Relaxed surfaces of SrCa2O3 (Immm)

Miller indices refer to the conventional cell with roughly a = 3.5 Å, b = 10.4 Å, c = 4.9 Å. A slab's termination, or an adsorbate's site, needn't be the most stable one. Unless it was free, the lattice is the bulk crystal's, which may come from another functional.

A (001) slab (10 Ca, 15 O and 5 Sr atoms), relaxed in r2SCAN:
30
Lattice="3.467 0 0 0 10.4539 0 0 0 25.2847" pbc="T T F"
Sr 0 0 7.657
O 1.734 5.227 7.749
O 1.734 1.848 7.794
Ca 0 3.503 7.784
Ca 0 6.951 7.784
O 1.734 8.605 7.794
O 0 0 10.121
Ca 1.734 1.748 10.154
O 0 3.387 10.174
Sr 1.734 5.227 10.199
O 0 7.067 10.174
Ca 1.734 8.705 10.154
Sr 0 0 12.642
O 1.734 1.836 12.642
Ca 0 3.456 12.642
O 1.734 5.227 12.642
Ca 0 6.998 12.642
O 1.734 8.617 12.642
Ca 1.734 1.748 15.131
O 0 3.387 15.11
Sr 1.734 5.227 15.086
O 0 7.067 15.11
Ca 1.734 8.705 15.131
O 0 0 15.164
O 1.734 1.848 17.491
Ca 0 3.503 17.501
O 1.734 5.227 17.535
Ca 0 6.951 17.501
O 1.734 8.605 17.491
Sr 0 0 17.628

A (130) slab (10 Ca, 15 O and 5 Sr atoms), relaxed in r2SCAN:
30
Lattice="4.9424 0 0 -2.4712 7.3734 0 0 0 25.3806" pbc="T T F"
Sr 0 4.907 7.673
O 0 2.357 7.781
Ca 0 0.008 7.874
O 2.471 0.056 7.887
Ca 2.471 2.393 7.864
O 2.471 4.87 7.869
O 2.471 2.425 10.233
Ca 2.471 4.914 10.219
Ca 0 7.333 10.224
O 2.471 7.294 10.162
Sr 0 2.472 10.251
O 0 4.981 10.256
O 2.471 4.833 12.602
Sr 0 0 12.69
O 2.471 0 12.69
Ca 2.471 2.467 12.713
Ca 0 4.906 12.667
O 0 2.541 12.779
O 2.471 2.392 15.125
O 0 4.948 15.147
Sr 2.471 4.902 15.13
Ca 2.471 0.041 15.157
O 0 0.079 15.218
Ca 0 2.459 15.162
O 0 2.504 17.512
Ca 0 4.98 17.516
O 0 7.317 17.493
Ca 2.471 7.366 17.507
O 2.471 5.017 17.6
Sr 2.471 2.466 17.707
